Relaxed structures: Fd-3m ZrMo2(110) on Fm-3m Cu(110)

2 cells of ZrMo2(110) on 9 of Cu(110), with [001] along [1-10]; the film is strained by −0.2% and −0.2% in the plane and +0.1% along its normal. The learned potential PET-MAD placed the film on the substrate, for up to three pairs of terminations. DFT then relaxed up to 6 Å on each side of the interface, with the rest of the substrate held and the rest of the film rigid, and the same atoms of each slab alone.

The interface (90 Cu, 40 Mo and 20 Zr atoms), relaxed in r2SCAN+rVV10:
150
Lattice="7.5718 0 0 0 10.7081 0 0 0 38.4" pbc="T T F"
Cu 1.266 1.783 7.136
Cu 3.789 1.783 7.136
Cu 6.313 1.783 7.136
Cu 1.266 5.352 7.136
Cu 3.789 5.352 7.136
Cu 6.313 5.352 7.136
Cu 1.266 8.921 7.136
Cu 3.789 8.921 7.136
Cu 6.313 8.921 7.136
Cu 0.004 3.568 8.271
Cu 2.528 3.568 8.271
Cu 5.052 3.568 8.271
Cu 0.004 7.137 8.271
Cu 2.528 7.137 8.271
Cu 5.052 7.137 8.271
Cu 0.004 10.706 8.271
Cu 2.528 10.706 8.271
Cu 5.052 10.706 8.271
Cu 1.267 1.785 9.568
Cu 3.791 1.785 9.568
Cu 6.315 1.785 9.568
Cu 1.267 5.354 9.568
Cu 3.791 5.354 9.568
Cu 6.315 5.354 9.568
Cu 1.267 8.924 9.568
Cu 3.791 8.924 9.568
Cu 6.315 8.924 9.568
Cu 0.001 0 10.803
Cu 2.525 0 10.803
Cu 5.049 0 10.803
Cu 0.001 3.569 10.803
Cu 2.525 3.569 10.803
Cu 5.049 3.569 10.803
Cu 0.001 7.139 10.803
Cu 2.525 7.139 10.803
Cu 5.049 7.139 10.803
Cu 1.262 1.785 12.042
Cu 3.786 1.785 12.042
Cu 6.31 1.785 12.042
Cu 1.262 5.354 12.042
Cu 3.786 5.354 12.042
Cu 6.31 5.354 12.042
Cu 1.262 8.924 12.042
Cu 3.786 8.924 12.042
Cu 6.31 8.924 12.042
Cu 2.525 3.573 13.305
Cu 5.047 3.569 13.292
Cu 7.568 3.565 13.305
Cu 2.524 7.157 13.297
Cu 5.054 7.152 13.31
Cu 7.567 7.161 13.316
Cu 2.525 10.684 13.317
Cu 5.038 10.694 13.31
Cu 7.569 10.688 13.297
Cu 1.272 1.762 14.521
Cu 3.772 1.778 14.545
Cu 6.297 1.758 14.54
Cu 1.247 5.375 14.52
Cu 3.793 5.379 14.541
Cu 6.319 5.359 14.545
Cu 1.259 8.922 14.608
Cu 3.793 8.907 14.593
Cu 6.297 8.938 14.592
Cu 0.004 0 15.799
Cu -0.001 3.498 15.806
Cu 2.516 3.637 15.806
Cu 5.044 3.568 15.765
Cu 2.513 7.136 15.801
Cu 5.05 7.145 15.846
Cu 5.038 10.699 15.846
Cu 7.52 7.202 15.858
Cu 2.567 10.641 15.86
Cu 1.444 1.784 16.927
Cu 1.069 5.352 16.925
Cu 6.281 1.827 17.035
Cu 3.784 1.866 16.991
Cu 3.805 5.307 17.036
Cu 6.301 5.269 16.992
Cu 3.806 8.839 17.186
Cu 1.257 8.919 17.199
Cu 6.281 9.003 17.185
Cu 0.162 0.287 18.209
Cu 2.351 6.841 18.21
Cu 4.906 0.295 18.379
Cu 5.042 3.565 18.355
Cu 5.177 6.839 18.38
Cu 7.563 7.302 18.519
Cu 2.521 10.537 18.519
Cu 0.261 2.716 18.673
Cu 2.248 4.409 18.668
Mo 3.087 2.184 19.519
Mo 6.994 4.946 19.52
Mo 3.575 8.177 19.754
Mo 6.506 9.663 19.755
Mo 1.255 8.92 20.517
Mo 1.154 0.836 20.728
Zr 5.958 2.191 20.724
Zr 4.122 4.939 20.722
Mo 1.355 6.295 20.729
Mo 1.254 3.566 20.88
Zr 6.075 7.439 21.006
Zr 4.006 10.399 21.007
Mo 3.139 2.265 22.131
Mo 6.941 4.866 22.132
Mo 3.154 7.568 22.126
Mo 6.927 10.271 22.126
Mo 5.025 0.909 23.517
Zr 0.304 2.225 23.469
Mo 5.04 3.565 23.46
Zr 2.204 4.905 23.469
Mo 5.054 6.221 23.517
Zr 0.354 7.575 23.474
Mo 5.041 8.919 23.55
Zr 2.155 10.263 23.474
Mo 3.148 2.226 24.824
Mo 6.932 4.904 24.826
Mo 3.148 7.58 24.824
Mo 6.932 10.258 24.826
Mo 1.254 0.888 26.167
Zr 5.987 2.226 26.167
Mo 1.254 3.564 26.166
Zr 4.094 4.903 26.167
Mo 1.254 6.242 26.167
Zr 5.987 7.58 26.167
Mo 1.254 8.918 26.166
Zr 4.094 10.257 26.167
Mo 3.159 2.228 27.495
Mo 6.924 4.902 27.497
Mo 3.159 7.582 27.495
Mo 6.924 10.256 27.497
Zr 0.325 2.226 28.81
Zr 2.191 4.904 28.809
Zr 0.325 7.58 28.81
Zr 2.191 10.258 28.809
Mo 5.044 0.887 28.869
Mo 5.042 3.564 28.869
Mo 5.044 6.241 28.869
Mo 5.042 8.918 28.869
Mo 3.134 2.23 30.246
Mo 3.134 7.584 30.246
Mo 6.961 4.904 30.255
Mo 6.961 10.258 30.255
Mo 1.248 0.89 31.334
Mo 1.262 3.564 31.34
Mo 1.248 6.244 31.334
Mo 1.262 8.918 31.34
Zr 6.056 2.23 31.364
Zr 4.022 4.91 31.36
Zr 6.056 7.584 31.364
Zr 4.022 10.264 31.36

The strained slab of Fd-3m ZrMo2(110) alone (40 Mo and 20 Zr atoms), relaxed in r2SCAN+rVV10:
60
Lattice="7.5718 0 0 0 10.7081 0 0 0 25.6" pbc="T T F"
Mo 3.18 2.213 6.979
Mo 6.891 4.892 6.979
Mo 3.18 7.567 6.979
Mo 6.891 10.246 6.979
Mo 1.249 0.876 8.005
Mo 1.249 3.554 8.008
Mo 1.249 6.231 8.005
Mo 1.249 8.908 8.008
Zr 5.978 2.215 8.133
Zr 4.092 4.892 8.133
Zr 5.978 7.569 8.133
Zr 4.092 10.246 8.133
Mo 3.158 2.215 9.402
Mo 6.911 4.892 9.402
Mo 3.158 7.569 9.402
Mo 6.911 10.246 9.402
Zr 0.316 2.216 10.722
Zr 2.181 4.893 10.722
Zr 0.316 7.57 10.722
Zr 2.181 10.247 10.722
Mo 5.035 0.876 10.773
Mo 5.035 3.554 10.773
Mo 5.035 6.231 10.773
Mo 5.035 8.908 10.773
Mo 3.143 2.215 12.081
Mo 6.927 4.893 12.083
Mo 3.143 7.569 12.081
Mo 6.927 10.247 12.083
Mo 1.248 0.877 13.424
Zr 5.981 2.215 13.424
Mo 1.249 3.553 13.423
Zr 4.089 4.892 13.425
Mo 1.248 6.231 13.424
Zr 5.981 7.569 13.424
Mo 1.249 8.907 13.423
Zr 4.089 10.246 13.425
Mo 3.153 2.217 14.752
Mo 6.918 4.891 14.754
Mo 3.153 7.571 14.752
Mo 6.918 10.245 14.754
Mo 5.039 0.876 16.126
Zr 0.32 2.215 16.067
Mo 5.036 3.553 16.127
Zr 2.186 4.893 16.067
Mo 5.039 6.23 16.126
Zr 0.32 7.569 16.067
Mo 5.036 8.907 16.127
Zr 2.186 10.247 16.067
Mo 3.129 2.219 17.503
Mo 6.955 4.893 17.513
Mo 3.129 7.573 17.503
Mo 6.955 10.247 17.513
Mo 1.242 0.879 18.592
Zr 6.051 2.219 18.622
Mo 1.256 3.553 18.598
Zr 4.017 4.899 18.618
Mo 1.242 6.233 18.592
Zr 6.051 7.573 18.622
Mo 1.256 8.907 18.598
Zr 4.017 10.253 18.618

The interface (90 Cu, 40 Mo and 20 Zr atoms), relaxed in r2SCAN+rVV10:
150
Lattice="7.5718 0 0 0 10.7081 0 0 0 38.4" pbc="T T F"
Cu 1.266 1.783 6.699
Cu 3.789 1.783 6.699
Cu 6.313 1.783 6.699
Cu 1.266 5.352 6.699
Cu 3.789 5.352 6.699
Cu 6.313 5.352 6.699
Cu 1.266 8.921 6.699
Cu 3.789 8.921 6.699
Cu 6.313 8.921 6.699
Cu 0.004 3.568 7.834
Cu 2.528 3.568 7.834
Cu 5.052 3.568 7.834
Cu 0.004 7.137 7.834
Cu 2.528 7.137 7.834
Cu 5.052 7.137 7.834
Cu 0.004 10.706 7.834
Cu 2.528 10.706 7.834
Cu 5.052 10.706 7.834
Cu 1.267 1.785 9.131
Cu 3.791 1.785 9.131
Cu 6.315 1.785 9.131
Cu 1.267 5.354 9.131
Cu 3.791 5.354 9.131
Cu 6.315 5.354 9.131
Cu 1.267 8.924 9.131
Cu 3.791 8.924 9.131
Cu 6.315 8.924 9.131
Cu 0.001 0 10.366
Cu 2.525 0 10.366
Cu 5.049 0 10.366
Cu 0.001 3.569 10.366
Cu 2.525 3.569 10.366
Cu 5.049 3.569 10.366
Cu 0.001 7.139 10.366
Cu 2.525 7.139 10.366
Cu 5.049 7.139 10.366
Cu 1.262 1.785 11.604
Cu 3.786 1.785 11.604
Cu 6.31 1.785 11.604
Cu 1.262 5.354 11.604
Cu 3.786 5.354 11.604
Cu 6.31 5.354 11.604
Cu 1.262 8.924 11.604
Cu 3.786 8.924 11.604
Cu 6.31 8.924 11.604
Cu 2.531 0.031 12.848
Cu 5.051 0.044 12.899
Cu 7.564 0.03 12.88
Cu 2.533 3.567 12.861
Cu 5.063 3.562 12.903
Cu 7.567 3.567 12.873
Cu 2.535 7.113 12.857
Cu 5.049 7.103 12.89
Cu 7.562 7.116 12.853
Cu 1.265 8.938 14.033
Cu 1.259 1.808 14.108
Cu 1.268 5.325 14.099
Cu 3.796 8.94 14.078
Cu 6.296 8.944 14.094
Cu 6.32 1.833 14.209
Cu 3.811 1.851 14.177
Cu 3.809 5.274 14.189
Cu 6.306 5.288 14.209
Cu 2.551 0.075 15.312
Cu 2.563 7.091 15.314
Cu 7.558 7.132 15.308
Cu 7.529 0.029 15.42
Cu 0.002 3.561 15.44
Cu 2.536 3.553 15.403
Cu 5.043 7.063 15.38
Cu 5.049 0.144 15.452
Cu 5.082 3.506 15.654
Cu 1.377 8.94 16.38
Cu 3.835 8.968 16.464
Cu 6.16 8.962 16.491
Cu 1.199 1.745 16.577
Cu 1.28 5.392 16.564
Cu 3.786 1.768 16.845
Cu 6.351 5.339 16.838
Cu 3.789 5.351 16.818
Cu 6.201 1.478 17.469
Cu 0.02 7.55 17.697
Cu 2.68 7.416 17.804
Cu 2.601 10.559 17.783
Cu 2.49 3.535 17.864
Cu 5.18 7.11 17.891
Cu 0.014 10.036 17.94
Cu 0.008 3.597 17.967
Cu 4.878 3.632 18.395
Cu 4.462 9.237 18.828
Mo 0.965 1.349 19.041
Mo 1.09 5.893 19.039
Zr 3.786 1.165 19.988
Mo 6.483 5.146 19.959
Zr 1.786 9.069 20.046
Mo 6.55 2.488 20.128
Zr 3.756 6.39 20.128
Mo 6.533 7.85 20.084
Mo 6.487 10.483 20.153
Zr 1.832 3.715 20.414
Mo 4.742 3.769 21.378
Mo 4.682 9.133 21.415
Mo 0.936 1.04 21.505
Mo 0.896 6.476 21.457
Zr 5.636 1.095 22.769
Mo 2.833 2.414 22.822
Zr 7.49 3.773 22.826
Mo 2.81 5.116 22.833
Zr 5.639 6.444 22.76
Mo 2.809 7.786 22.762
Zr 7.501 9.114 22.77
Mo 2.822 10.445 22.76
Mo 0.897 1.079 24.149
Mo 4.688 3.769 24.139
Mo 0.892 6.455 24.138
Mo 4.672 9.116 24.146
Zr 3.728 1.088 25.473
Mo 6.568 2.426 25.472
Zr 1.836 3.765 25.474
Mo 6.567 5.104 25.473
Zr 3.728 6.442 25.473
Mo 6.568 7.78 25.472
Zr 1.836 9.119 25.474
Mo 6.567 10.458 25.473
Mo 0.905 1.088 26.795
Mo 4.663 3.764 26.797
Mo 0.905 6.442 26.795
Mo 4.663 9.118 26.797
Mo 2.792 2.441 28.146
Zr 7.48 3.765 28.123
Mo 2.795 5.086 28.144
Mo 2.792 7.795 28.146
Zr 7.48 9.119 28.123
Mo 2.795 10.44 28.144
Zr 5.604 1.089 28.166
Zr 5.604 6.443 28.166
Mo 0.835 1.089 29.401
Mo 0.835 6.443 29.401
Mo 4.637 3.767 29.608
Mo 4.637 9.121 29.608
Zr 3.603 1.091 30.74
Zr 1.657 3.767 30.73
Zr 3.603 6.445 30.74
Zr 1.657 9.121 30.73
Mo 6.419 2.475 30.771
Mo 6.415 5.063 30.767
Mo 6.419 7.829 30.771
Mo 6.415 10.417 30.767
Mo 0.682 1.095 31.794
Mo 0.682 6.449 31.794

The strained slab of Fd-3m ZrMo2(110) alone (40 Mo and 20 Zr atoms), relaxed in r2SCAN+rVV10:
60
Lattice="7.5718 0 0 0 10.7081 0 0 0 25.92" pbc="T T F"
Mo 0.871 1.11 6.551
Mo 0.871 6.464 6.551
Mo 6.609 2.473 7.618
Mo 6.61 5.1 7.618
Mo 6.609 7.827 7.618
Mo 6.61 10.454 7.618
Zr 3.774 1.109 7.678
Zr 1.83 3.786 7.701
Zr 3.774 6.463 7.678
Zr 1.83 9.14 7.701
Mo 4.819 3.786 8.856
Mo 4.819 9.14 8.856
Mo 0.982 1.109 9.017
Mo 0.982 6.463 9.017
Zr 5.703 1.109 10.254
Mo 2.881 2.457 10.282
Zr 7.567 3.786 10.276
Mo 2.881 5.116 10.282
Zr 5.703 6.463 10.254
Mo 2.881 7.811 10.282
Zr 7.567 9.14 10.276
Mo 2.881 10.47 10.282
Mo 0.947 1.109 11.648
Mo 4.748 3.786 11.617
Mo 0.947 6.463 11.648
Mo 4.748 9.14 11.617
Zr 3.801 1.109 12.959
Mo 6.64 2.447 12.958
Zr 1.908 3.786 12.959
Mo 6.639 5.125 12.959
Zr 3.801 6.463 12.959
Mo 6.64 7.801 12.958
Zr 1.908 9.14 12.959
Mo 6.639 10.479 12.959
Mo 0.977 1.109 14.281
Mo 4.735 3.785 14.283
Mo 0.977 6.463 14.281
Mo 4.735 9.139 14.283
Mo 2.864 2.461 15.632
Zr 7.552 3.786 15.609
Mo 2.868 5.107 15.63
Mo 2.864 7.815 15.632
Zr 7.552 9.14 15.609
Mo 2.868 10.461 15.63
Zr 5.677 1.11 15.652
Zr 5.677 6.464 15.652
Mo 0.907 1.11 16.887
Mo 0.907 6.464 16.887
Mo 4.709 3.788 17.094
Mo 4.709 9.142 17.094
Zr 3.676 1.112 18.226
Zr 1.729 3.788 18.215
Zr 3.676 6.466 18.226
Zr 1.729 9.142 18.215
Mo 6.491 2.496 18.257
Mo 6.488 5.084 18.253
Mo 6.491 7.85 18.257
Mo 6.488 10.438 18.253
Mo 0.755 1.115 19.28
Mo 0.755 6.47 19.28

The interface (90 Cu, 40 Mo and 20 Zr atoms), relaxed in r2SCAN+rVV10:
150
Lattice="7.5718 0 0 0 10.7081 0 0 0 38.4" pbc="T T F"
Cu 1.266 1.783 6.831
Cu 3.789 1.783 6.831
Cu 6.313 1.783 6.831
Cu 1.266 5.352 6.831
Cu 3.789 5.352 6.831
Cu 6.313 5.352 6.831
Cu 1.266 8.921 6.831
Cu 3.789 8.921 6.831
Cu 6.313 8.921 6.831
Cu 0.004 3.568 7.966
Cu 2.528 3.568 7.966
Cu 5.052 3.568 7.966
Cu 0.004 7.137 7.966
Cu 2.528 7.137 7.966
Cu 5.052 7.137 7.966
Cu 0.004 10.706 7.966
Cu 2.528 10.706 7.966
Cu 5.052 10.706 7.966
Cu 1.267 1.785 9.264
Cu 3.791 1.785 9.264
Cu 6.315 1.785 9.264
Cu 1.267 5.354 9.264
Cu 3.791 5.354 9.264
Cu 6.315 5.354 9.264
Cu 1.267 8.924 9.264
Cu 3.791 8.924 9.264
Cu 6.315 8.924 9.264
Cu 0.001 0 10.499
Cu 2.525 0 10.499
Cu 5.049 0 10.499
Cu 0.001 3.569 10.499
Cu 2.525 3.569 10.499
Cu 5.049 3.569 10.499
Cu 0.001 7.139 10.499
Cu 2.525 7.139 10.499
Cu 5.049 7.139 10.499
Cu 1.262 1.785 11.737
Cu 3.786 1.785 11.737
Cu 6.31 1.785 11.737
Cu 1.262 5.354 11.737
Cu 3.786 5.354 11.737
Cu 6.31 5.354 11.737
Cu 1.262 8.924 11.737
Cu 3.786 8.924 11.737
Cu 6.31 8.924 11.737
Cu 2.514 0.001 12.98
Cu 5.052 0 13.002
Cu 7.568 0.001 12.986
Cu 2.518 3.578 12.972
Cu 5.053 3.579 12.997
Cu 7.559 3.585 13.034
Cu 2.518 7.13 12.972
Cu 5.053 7.129 12.998
Cu 7.559 7.124 13.033
Cu 3.784 1.795 14.238
Cu 3.787 5.354 14.249
Cu 3.784 8.914 14.238
Cu 1.245 1.811 14.254
Cu 6.303 1.804 14.276
Cu 1.225 5.354 14.275
Cu 1.246 8.899 14.252
Cu 6.303 8.905 14.276
Cu 6.316 5.355 14.351
Cu 2.511 0.002 15.43
Cu 7.555 0.001 15.445
Cu 2.509 3.596 15.422
Cu 2.51 7.114 15.422
Cu 5.03 0.001 15.51
Cu 5.046 3.588 15.495
Cu 5.047 7.121 15.496
Cu 7.529 3.579 15.659
Cu 7.531 7.131 15.658
Cu 3.725 1.769 16.723
Cu 3.725 8.943 16.721
Cu 1.259 8.987 16.75
Cu 1.257 1.724 16.756
Cu 6.264 1.748 16.792
Cu 1.185 5.355 16.792
Cu 3.909 5.355 16.807
Cu 6.263 8.96 16.792
Cu 6.452 5.362 17.492
Cu 2.484 3.661 17.777
Cu 2.484 7.05 17.777
Cu 2.52 0 17.924
Cu 4.991 3.397 17.912
Cu 4.984 7.315 17.915
Cu 7.412 10.707 17.899
Cu 4.847 0.004 18.093
Cu 0.181 3.104 18.385
Cu 0.189 7.629 18.396
Mo 6.121 1.443 19.846
Zr 1.294 5.362 19.798
Mo 6.12 9.283 19.848
Zr 3.246 2.518 19.923
Zr 3.242 8.212 19.92
Mo 5.999 4.122 20.03
Mo 6.001 6.607 20.033
Zr 1.206 0.013 20.086
Mo 4.225 0.01 21.082
Mo 0.353 2.723 21.166
Mo 4.079 5.366 21.227
Mo 0.355 8.008 21.169
Zr 6.969 0.012 22.546
Mo 2.278 1.338 22.541
Zr 5.109 2.665 22.538
Mo 2.248 4.012 22.495
Mo 2.248 6.719 22.497
Zr 5.108 8.066 22.537
Mo 2.278 9.394 22.541
Zr 6.988 5.365 22.559
Mo 4.17 0.012 23.874
Mo 0.372 2.69 23.892
Mo 4.143 5.366 23.897
Mo 0.372 8.041 23.893
Zr 1.315 0.012 25.221
Mo 6.046 1.351 25.221
Zr 3.207 2.689 25.221
Mo 6.047 4.027 25.22
Zr 1.315 5.366 25.221
Mo 6.046 6.705 25.221
Zr 3.207 8.043 25.221
Mo 6.047 9.381 25.22
Mo 4.154 0.012 26.563
Mo 0.367 2.69 26.565
Mo 4.154 5.366 26.563
Mo 0.367 8.044 26.565
Zr 6.994 0.014 27.908
Mo 2.264 1.349 27.881
Zr 5.106 2.691 27.908
Mo 2.263 4.026 27.884
Zr 6.994 5.368 27.908
Mo 2.264 6.703 27.881
Zr 5.106 8.045 27.908
Mo 2.263 9.38 27.884
Mo 4.141 0.012 29.222
Mo 0.387 2.689 29.221
Mo 4.141 5.366 29.222
Mo 0.387 8.043 29.221
Zr 1.33 0.014 30.498
Zr 3.199 2.691 30.5
Zr 1.33 5.368 30.498
Zr 3.199 8.045 30.5
Mo 6.048 1.345 30.586
Mo 6.051 4.021 30.585
Mo 6.048 6.699 30.586
Mo 6.051 9.375 30.585
Mo 4.172 0.009 31.671
Mo 0.355 2.681 31.669
Mo 4.172 5.363 31.671
Mo 0.355 8.035 31.669

The strained slab of Fd-3m ZrMo2(110) alone (40 Mo and 20 Zr atoms), relaxed in r2SCAN+rVV10:
60
Lattice="7.5718 0 0 0 10.7081 0 0 0 25.6" pbc="T T F"
Mo 6.104 3.982 6.925
Mo 5.956 6.582 6.936
Zr 1.234 -0.001 6.98
Mo 5.912 1.326 6.955
Zr 3.214 2.69 6.976
Zr 1.246 5.352 6.969
Zr 3.219 8.017 6.977
Mo 6.092 9.302 6.968
Mo 4.164 0.012 8.154
Mo 0.304 2.687 8.165
Mo 4.134 5.361 8.172
Mo 0.296 8.032 8.152
Zr 6.941 0.013 9.507
Mo 2.216 1.364 9.495
Zr 5.082 2.694 9.508
Mo 2.235 4.043 9.502
Zr 6.941 5.364 9.508
Mo 2.208 6.724 9.5
Zr 5.081 8.037 9.504
Mo 2.242 9.398 9.492
Mo 4.121 0.018 10.875
Mo 0.332 2.696 10.879
Mo 4.12 5.368 10.881
Mo 0.333 8.045 10.877
Zr 1.28 0.014 12.194
Mo 6.012 1.353 12.194
Zr 3.173 2.691 12.194
Mo 6.012 4.029 12.193
Zr 1.28 5.368 12.194
Mo 6.012 6.707 12.194
Zr 3.173 8.046 12.194
Mo 6.012 9.383 12.193
Mo 4.12 0.014 13.536
Mo 0.333 2.692 13.538
Mo 4.12 5.368 13.536
Mo 0.333 8.047 13.538
Zr 6.96 0.016 14.881
Mo 2.23 1.351 14.854
Zr 5.072 2.693 14.881
Mo 2.229 4.028 14.857
Zr 6.96 5.37 14.881
Mo 2.23 6.705 14.854
Zr 5.072 8.047 14.881
Mo 2.229 9.382 14.857
Mo 4.107 0.014 16.195
Mo 0.353 2.691 16.194
Mo 4.107 5.368 16.195
Mo 0.353 8.045 16.194
Zr 1.296 0.016 17.471
Zr 3.165 2.693 17.473
Zr 1.296 5.37 17.471
Zr 3.165 8.047 17.473
Mo 6.014 1.347 17.559
Mo 6.017 4.024 17.558
Mo 6.014 6.701 17.559
Mo 6.017 9.378 17.558
Mo 4.138 0.011 18.644
Mo 0.321 2.683 18.642
Mo 4.138 5.365 18.644
Mo 0.321 8.037 18.642
